Relaxed surfaces of In2BiSe (I41/amd)

Miller indices refer to the conventional cell with roughly a = 6.1 Å, c = 12.2 Å. A slab's termination, or an adsorbate's site, needn't be the most stable one. Unless it was free, the lattice is the bulk crystal's, which may come from another functional.

A (101) slab (6 Bi, 12 In and 6 Se atoms), relaxed in r2SCAN+rVV10 with the first 8 atoms held:
24
Lattice="6.0482 0 0 -3.0241 6.7052 0 0 0 29.3689" pbc="T T F"
Se 4.536 1.278 12.628
In 1.512 1.405 12.692
In -1.512 3.822 13.913
Se 1.512 3.949 13.978
In 1.512 6.493 15.263
Bi -1.512 6.62 15.327
Bi 4.536 2.585 16.677
In 1.512 2.712 16.741
Se -1.512 4.487 7.103
In 1.512 4.396 7.253
Se 4.536 0.263 8.483
In -1.512 6.681 8.621
In 4.536 2.921 9.392
Bi 1.512 2.708 9.926
In 1.512 5.713 11.015
Bi -1.512 5.322 11.335
In -1.512 5.303 18.126
Se 1.512 5.303 18.103
In 4.536 1.11 19.294
Se 1.512 1.324 19.369
In 1.512 4.001 20.567
Bi -1.512 4.399 21.134
In 1.512 0.662 22.099
Bi 4.536 1.503 22.227

A (101) slab (8 Bi, 16 In and 8 Se atoms), relaxed in r2SCAN+rVV10 with the first 7 atoms held:
32
Lattice="6.0482 0 0 -3.0241 6.7052 0 0 0 34.767" pbc="T T F"
Bi -1.512 6.62 15.327
Bi 4.536 2.585 16.677
In 1.512 2.712 16.741
Se 1.512 5.256 18.026
In -1.512 5.383 18.09
In 4.536 1.094 19.312
Se 1.512 1.221 19.376
In 1.512 4.508 7.12
Se -1.512 4.644 7.08
Se 4.536 0.388 8.463
In 1.512 0.076 8.639
In 4.536 3.061 9.33
Bi 1.512 2.836 9.861
In 1.512 5.817 10.931
Bi -1.512 5.412 11.365
Se 4.536 1.369 12.609
In 1.512 1.53 12.61
In -1.512 3.864 13.936
Se 1.512 3.924 14.062
In 1.512 6.616 15
In 1.512 3.877 20.481
Bi -1.512 3.868 20.765
In 1.512 0.024 21.996
Bi 1.512 6.567 22.161
Se 1.512 2.565 23.476
In 4.536 2.56 23.577
In 1.512 5.021 24.711
Se -1.512 5.246 24.741
In 1.512 1.246 25.923
Bi 4.536 1.632 26.558
In -1.512 4.622 27.471
Bi 1.512 5.44 27.634

A (100) slab (8 Bi, 16 In and 8 Se atoms), relaxed in r2SCAN+rVV10 with the first 16 atoms held:
32
Lattice="6.0482 0 0 0 11.969 0 0 0 23.5322" pbc="T T F"
In 4.536 1.354 10.254
Se 1.512 1.496 10.254
In 1.512 4.346 10.254
Bi 4.536 4.488 10.254
Bi 1.512 7.481 10.254
In 4.536 7.623 10.254
Se 4.536 10.473 10.254
In 1.512 10.615 10.254
Bi 4.536 1.496 13.278
In 1.512 1.638 13.278
Se 1.512 4.488 13.278
In 4.536 4.631 13.278
In 1.512 7.338 13.278
Se 4.536 7.481 13.278
In 4.536 10.331 13.278
Bi 1.512 10.473 13.278
Bi 4.536 1.463 7.202
Se 1.512 4.549 7.229
In 4.536 4.607 7.245
In 1.512 7.362 7.245
Se 4.536 7.42 7.229
Bi 1.512 10.506 7.202
In 1.512 1.698 7.445
In 4.536 10.271 7.445
In 1.512 4.286 16.087
In 4.536 7.683 16.087
Se 1.512 1.435 16.303
In 4.536 1.377 16.287
Bi 4.536 4.522 16.331
Bi 1.512 7.447 16.331
Se 4.536 10.534 16.303
In 1.512 10.592 16.287

A (001) slab (6 Bi, 12 In and 6 Se atoms), relaxed in r2SCAN+rVV10 with the first 8 atoms held:
24
Lattice="6.0482 0 0 0 6.0482 0 0 0 29.7057" pbc="T T F"
In 3.024 1.512 13.215
Se 0 1.512 13.357
Bi 3.024 4.536 13.357
In 0 4.536 13.499
In 0 1.512 16.207
Bi 3.024 1.512 16.349
Se 0 4.536 16.349
In 3.024 4.536 16.491
Bi 0 1.512 7.002
In 0 4.536 7.44
Se 3.024 4.536 7.478
In 3.024 1.512 7.552
In 0 1.512 10.143
In 3.024 4.536 10.188
Se 3.024 1.512 10.379
Bi 0 4.536 10.501
Bi 0 1.512 19.204
Se 3.024 4.536 19.326
In 3.024 1.512 19.518
In 0 4.536 19.563
Se 3.024 1.512 22.228
In 3.024 4.536 22.153
In 0 1.512 22.265
Bi 0 4.536 22.704

A (314) slab (14 Bi, 28 In and 14 Se atoms), relaxed in r2SCAN+rVV10 with the first 20 atoms held:
56
Lattice="7.3556 0 0 -2.3824 18.4681 0 0 0 25.664" pbc="T T F"
In 1.723 12.906 11.106
Se 4.273 8.258 11.182
Bi -0.596 17.492 11.182
In 6.824 3.61 11.259
In 5.401 14.887 11.911
Bi 5.465 1.004 11.988
Se 0.596 10.238 11.988
In 3.146 5.59 12.065
In -0.763 7.633 12.717
Se 1.787 2.985 12.794
Bi 4.273 12.219 12.794
In 1.955 16.805 12.87
In 2.914 9.614 13.523
Se 5.465 4.966 13.599
Bi 0.596 14.2 13.599
In 0.659 0.318 13.676
In 4.106 2.361 14.329
Bi 1.787 6.947 14.405
Se 4.273 16.181 14.405
In -0.532 11.532 14.482
In 5.76 2.67 7.222
Se 2.728 18.458 7.599
In 1.657 4.633 7.711
Bi 5.309 10.154 7.746
Bi 2.503 11.291 8.238
In 4.35 14.049 8.181
In 0.9 16.377 8.524
In 5.291 7.372 8.846
Se 0.67 2.307 8.99
Bi 4.357 4.493 9.516
In 4.294 18.105 9.593
Se -0.595 13.509 9.7
In 1.911 9.006 9.916
Bi 0.488 6.442 10.102
Se 3.058 15.502 10.396
In 2.901 1.88 10.524
In 5.644 11.071 10.483
Se 0.704 18.155 15.033
Bi 5.489 8.955 15.265
In 0.239 4.467 15.419
In 2.602 13.601 15.876
In -0.937 15.341 15.901
Se 1.699 11.032 16.071
Bi 6.77 1.526 16.153
In 4.053 6.3 16.372
In 2.995 17.46 16.453
Se 5.258 12.981 16.552
Bi 2.804 3.502 16.738
In 0.348 7.768 16.955
In 1.996 0.641 17.37
Se 6.329 5.548 17.585
In 3.692 9.936 17.769
In -0.708 11.061 18.159
Bi 2.31 15.364 18.305
Se 2.549 7.526 18.381
Bi -0.539 16.407 18.575

A (301) slab (12 Bi, 24 In and 12 Se atoms), relaxed in r2SCAN+rVV10 with the first 20 atoms held:
48
Lattice="6.0482 0 0 -3.0241 18.2064 0 0 0 25.9149" pbc="T T F"
Bi 4.536 6.874 10.709
In 1.512 7.015 10.733
Se 1.512 9.825 11.206
In -1.512 9.965 11.23
In 1.512 12.636 11.679
Se -1.512 12.776 11.703
In -1.512 15.586 12.176
Bi 1.512 15.726 12.2
Bi 1.512 0.471 12.697
In 4.536 0.611 12.721
Se 4.536 3.421 13.194
In 1.512 3.562 13.218
In 4.536 6.232 13.668
Se 1.512 6.372 13.691
In 1.512 9.183 14.165
Bi -1.512 9.323 14.188
Bi 1.512 12.273 14.685
In -1.512 12.414 14.709
Se -1.512 15.224 15.182
In 1.512 15.364 15.206
Se 4.584 4.779 6.981
In 1.634 4.825 7.237
Se 1.494 7.576 7.738
In 4.773 7.337 7.779
Bi -1.536 10.375 8.16
In 1.494 10.259 8.468
Bi 1.512 13.347 8.688
In -1.519 13.416 8.975
Se -1.52 16.264 9.185
In 1.281 16.388 9.267
Se 4.523 0.908 9.546
In 4.559 3.849 9.631
In 1.236 0.775 9.737
Bi 1.534 3.843 10.204
Se 4.511 0.008 15.571
In -1.522 18.112 15.761
In 4.533 2.929 15.901
Bi 1.506 2.99 16.18
In 1.509 6.104 16.473
Bi 4.54 5.992 16.803
Se 1.51 8.887 17.205
In 4.283 8.999 17.161
In 1.259 11.629 17.611
Se -1.538 11.648 17.71
In -1.517 14.67 17.92
Bi 1.516 14.702 18.198
In 1.492 17.836 18.347
Bi -1.535 17.63 18.718

A (310) slab (12 Bi, 24 In and 12 Se atoms), relaxed in r2SCAN+rVV10 with the first 16 atoms held:
48
Lattice="11.2812 0 0 -4.9318 10.146 0 0 0 24.9793" pbc="T T F"
In 8.536 0.121 11.055
Se -1.233 2.537 11.055
In 0.279 4.952 11.055
Bi 1.942 7.61 11.055
In 1.124 0.894 12.011
Bi 2.786 3.551 12.011
In 4.449 6.208 12.011
Se 5.961 8.624 12.011
In 5.143 1.909 12.968
Bi 6.806 4.566 12.968
In -2.813 7.223 12.968
Se -1.301 9.639 12.968
Bi 7.65 0.507 13.924
In 9.313 3.164 13.924
Se -0.456 5.58 13.924
In 1.056 7.996 13.924
Bi 8.549 3.714 7.079
Se 0.385 8.419 7.163
In 6.713 0.974 7.306
In -0.868 6.052 7.51
Se 1.364 4.592 8.027
Bi 4.393 9.593 8.142
In 2.659 7.054 8.204
In -0.495 2.271 8.365
Bi 1.93 0.539 9.075
Se 5.16 5.517 9.142
In 3.634 3.156 9.207
In 6.555 8.035 9.39
In -0.41 9.19 9.783
In 7.428 4.034 9.869
Se 6.055 1.563 10.06
Bi -2.187 6.605 10.165
Bi 0.498 1.512 14.814
Se 3.537 6.554 14.919
In 2.164 4.083 15.11
In 5.07 9.073 15.196
In 3.037 0.082 15.59
Se 4.432 2.6 15.837
In 5.958 4.961 15.772
Bi -3.619 7.578 15.905
In -1.194 5.845 16.614
In 6.933 1.063 16.775
Bi 0.267 8.67 16.837
Se 8.228 3.525 16.952
In -0.821 2.065 17.47
In 2.879 7.143 17.673
Se 4.275 9.844 17.816
Bi 1.043 4.403 17.9

A (101) slab (6 Bi, 12 In and 6 Se atoms), relaxed in r2SCAN+rVV10 with the first 8 atoms held:
24
Lattice="6.0482 0 0 -3.0241 6.7052 0 0 0 29.3048" pbc="T T F"
Bi -1.512 5.313 12.628
In 1.512 5.44 12.692
Se 4.536 1.278 13.978
In 1.512 1.405 14.042
In -1.512 3.822 15.263
Se 1.512 3.949 15.327
In 1.512 6.493 16.613
Bi -1.512 6.62 16.677
Bi 1.512 1.685 6.863
In 4.536 1.617 7.438
In 1.512 4.041 8.711
Se -1.512 4.177 8.669
In 1.512 0.097 9.442
Se 1.512 6.617 9.75
In 4.536 2.641 11.152
Bi 1.512 2.48 11.292
Bi 4.536 2.747 18.012
In 1.512 2.586 18.153
Se 1.512 5.316 19.555
In -1.512 5.13 19.863
Se 1.512 1.05 20.636
In 4.536 1.186 20.594
In 1.512 3.61 21.866
Bi -1.512 3.542 22.442

A (301) slab (12 Bi, 24 In and 12 Se atoms), relaxed in r2SCAN+rVV10 with the first 20 atoms held:
48
Lattice="6.0482 0 0 -3.0241 18.2064 0 0 0 25.9385" pbc="T T F"
Se 4.536 4.426 10.733
In 1.512 4.566 10.756
In 4.536 7.236 11.206
Se 1.512 7.377 11.23
In 1.512 10.187 11.703
Bi -1.512 10.327 11.727
Bi 1.512 13.278 12.224
In -1.512 13.418 12.247
Se -1.512 16.229 12.721
In 1.512 16.369 12.744
In 1.512 0.833 13.194
Se 4.536 0.973 13.218
In 4.536 3.783 13.691
Bi 1.512 3.924 13.715
Bi 4.536 6.874 14.212
In 1.512 7.015 14.235
Se 1.512 9.825 14.709
In -1.512 9.965 14.732
In 1.512 12.636 15.182
Se -1.512 12.776 15.206
In 1.552 2.072 7.227
Se 4.532 2.29 7.238
Bi 1.506 5.142 7.784
In 4.534 4.852 7.986
Bi 4.544 7.99 8.208
In 1.513 8.08 8.532
Se 1.508 10.902 8.744
In -1.731 10.992 8.804
In 1.291 13.64 9.228
Se -1.523 13.707 9.165
Bi 1.51 16.726 9.728
In 4.529 1.608 9.854
In -1.522 16.488 9.977
Bi 1.505 1.42 10.291
Bi 1.519 15.782 15.648
In 4.546 0.714 15.961
In -1.505 15.593 16.085
Bi 1.514 0.475 16.211
In 1.733 3.562 16.71
Se 4.547 3.495 16.774
In 4.755 6.209 17.134
Se 1.517 6.3 17.194
In 1.511 9.122 17.406
Bi -1.52 9.212 17.73
In -1.51 12.35 17.953
Bi 1.518 12.059 18.154
Se -1.508 14.912 18.7
In 1.472 15.129 18.712

A (103) slab (8 Bi, 16 In and 8 Se atoms), relaxed in r2SCAN+rVV10 with the first 12 atoms held:
32
Lattice="6.0482 0 0 -3.0241 10.8683 0 0 0 26.9488" pbc="T T F"
Bi 4.536 1.595 11.393
In 1.512 1.673 11.512
In 1.512 5.688 12.107
Bi -1.512 5.767 12.226
In 1.512 9.86 12.939
Se -1.512 9.939 13.058
Se 1.512 3.242 13.891
In 4.536 3.321 14.009
Bi 1.512 7.414 14.723
In -1.512 7.493 14.842
In 1.512 0.64 15.437
Bi 4.536 0.718 15.556
Se 4.536 2.716 7.439
Bi -1.512 6.923 7.403
In 1.512 2.263 7.902
In 1.512 6.868 8.213
Bi -1.512 9.992 8.284
In 4.536 0.177 8.711
In 4.536 4.577 9.373
Se 1.512 4.403 9.663
Se 1.512 8.162 10.707
In -1.512 8.367 10.72
In 1.512 4.815 16.228
Se 4.536 5.019 16.242
Se -1.512 8.778 17.285
In 1.512 8.604 17.576
In 4.536 2.136 18.238
Bi 1.512 3.189 18.665
In -1.512 6.313 18.736
In 1.512 0.05 19.047
Bi 1.512 6.258 19.546
Se 1.512 10.466 19.51

A (321) slab (14 Bi, 28 In and 14 Se atoms), relaxed in r2SCAN+rVV10 with the first 20 atoms held:
56
Lattice="7.3556 0 0 2.2783 17.9156 0 0 0 25.7127" pbc="T T F"
Bi 5.517 0.255 10.987
In 6.54 9.133 10.968
In 0.711 2.025 11.423
Bi 1.735 10.902 11.403
Se 3.03 3.634 11.818
In 4.285 12.672 11.838
In 5.349 5.243 12.214
Se 6.604 14.281 12.233
Bi 7.899 7.013 12.649
In 8.923 15.891 12.629
In 3.094 8.783 13.084
Bi 4.117 17.66 13.064
In 4.389 1.515 13.499
Se 5.413 10.392 13.479
Se 6.708 3.124 13.895
In 7.731 12.001 13.875
In 1.671 4.733 14.29
Bi 2.926 13.771 14.31
Bi 4.221 6.503 14.725
In 5.476 15.541 14.745
Se 1.922 12.424 7.081
In 0.72 2.633 7.263
Bi 3.001 5.095 7.47
Bi 6.106 15.618 7.816
In 4.011 13.609 8.059
In 9.289 17.079 8.376
In 5.434 6.466 8.495
Se 7.516 8.122 8.468
In 2.669 10.047 8.499
Se 2.039 0.978 9.1
In 7.758 13.491 9.05
In 3.893 2.948 9.352
Bi 5.592 11.499 9.452
Bi 6.694 4.061 9.785
In 1.731 6.281 9.88
Se 2.62 14.824 10.118
In 5.407 16.292 10.598
Se 4.221 7.513 10.674
Se 7.796 17.16 15.039
In 6.609 8.381 15.114
Se 2.041 9.849 15.595
In 0.652 0.477 15.833
Bi 3.044 2.697 15.927
Bi 6.424 13.175 16.26
In 5.845 3.81 16.361
Se 7.699 5.78 16.613
In 4.258 11.182 16.663
In 4.304 0.292 17.217
In 1.991 14.627 17.214
Se 4.5 16.551 17.245
In 2.728 7.595 17.337
In 8.006 11.064 17.654
Bi 5.91 9.055 17.897
Bi 6.737 1.663 18.243
In 1.663 4.125 18.45
Se 2.739 12.25 18.631

A (323) slab (14 Bi, 28 In and 14 Se atoms), relaxed in r2SCAN+rVV10 with the first 20 atoms held:
56
Lattice="11.2812 0 0 -4.7281 12.5492 0 0 0 24.8978" pbc="T T F"
Bi 1.267 9.131 10.709
In 3.706 2.749 10.764
In -0.464 4.303 11.041
Bi -2.752 10.47 11.096
In 6.798 5.642 11.427
Se 4.509 11.81 11.482
Se 5.218 0.6 11.869
In 2.93 6.768 11.924
Bi 1.199 1.94 12.256
In -1.09 8.107 12.311
Bi 8.461 3.279 12.642
In 6.021 9.661 12.587
Se 4.442 4.619 13.029
In 2.002 11.001 12.974
Se 0.422 5.958 13.415
In -1.866 12.126 13.47
Bi 7.684 7.298 13.802
In 10.124 0.916 13.857
In 5.953 2.47 14.133
Bi 3.665 8.638 14.189
In 1.263 3.022 7.138
Bi 5.478 9.099 7.116
In 8.027 2.68 7.169
Se -1.185 9.379 7.306
Bi 2.127 12.39 7.961
In 4.593 6.583 8.332
Se 2.822 1.025 8.526
In -0.003 7.45 8.644
In 7.885 8.72 8.743
Se 10.295 2.316 8.868
Bi 5.869 3.999 9.123
In 3.755 10.289 9.229
In -0.379 11.374 9.192
Bi 2.012 5.348 9.272
In 0.528 0.289 9.815
Se -2.259 6.432 9.771
In 7.529 1.356 10.436
Se 5.259 7.725 10.739
Se -0.327 10.043 14.158
In 2.131 3.863 14.462
In 9.132 4.931 15.083
Se -4.091 11.336 15.127
Bi 2.92 12.42 15.625
In 5.311 6.394 15.705
In 1.177 7.48 15.669
Bi 3.791 1.22 15.775
Se -0.635 2.903 16.03
In -2.953 9.048 16.155
In 4.935 10.319 16.254
Se 6.838 4.194 16.372
In 0.339 11.185 16.566
Bi 2.804 5.378 16.937
Se 6.117 8.389 17.592
In 1.633 2.539 17.729
In 8.397 2.197 17.759
Bi -0.546 8.669 17.782

A (312) slab (12 Bi, 24 In and 12 Se atoms), relaxed in r2SCAN+rVV10 with the first 20 atoms held:
48
Lattice="7.3556 0 0 -2.5907 16.3363 0 0 0 25.3909" pbc="T T F"
Se 6.708 2.405 10.874
Bi 0.544 6.489 10.874
Bi 1.735 10.573 10.874
Se 2.926 14.657 10.874
In 1.671 3.816 11.741
In -2.111 16.069 11.741
In 3.094 8.041 11.828
In 4.285 12.125 11.828
Bi 3.03 1.285 12.695
Bi 4.221 5.369 12.695
Se 5.413 9.453 12.695
Se -0.752 13.537 12.695
In 5.58 2.838 13.65
In -0.584 6.922 13.65
In 0.376 10.865 13.563
In 1.567 14.949 13.563
Bi 6.708 0.165 14.517
Se 0.544 4.25 14.517
Se 1.735 8.334 14.517
Bi 2.926 12.418 14.517
Bi -0.415 4.533 7.113
Se 0.972 8.631 7.14
In 3.709 14.337 8.124
In 1.804 6.2 8.181
In 3.05 9.727 8.319
In 0.805 2.281 8.478
Bi 5.298 11.62 8.926
Bi -0.905 15.814 8.889
Se 4.243 7.38 8.959
Se 3.2 3.511 9.09
In -0.59 9 9.408
In 5.523 4.868 9.749
In 4.194 1.018 9.982
In 0.453 13.313 10.196
In 4.208 9.677 15.195
In 3.057 5.636 15.409
In 1.728 1.786 15.642
In -2.105 13.99 15.982
Se 4.052 3.143 16.301
Se 0.418 15.611 16.432
Bi 5.566 7.176 16.502
Bi -0.638 11.371 16.465
In 6.447 4.373 16.913
In 1.61 13.263 17.072
In 5.447 0.454 17.21
In 0.952 8.653 17.267
Bi 0.31 2.121 18.278
Se 3.689 14.359 18.251
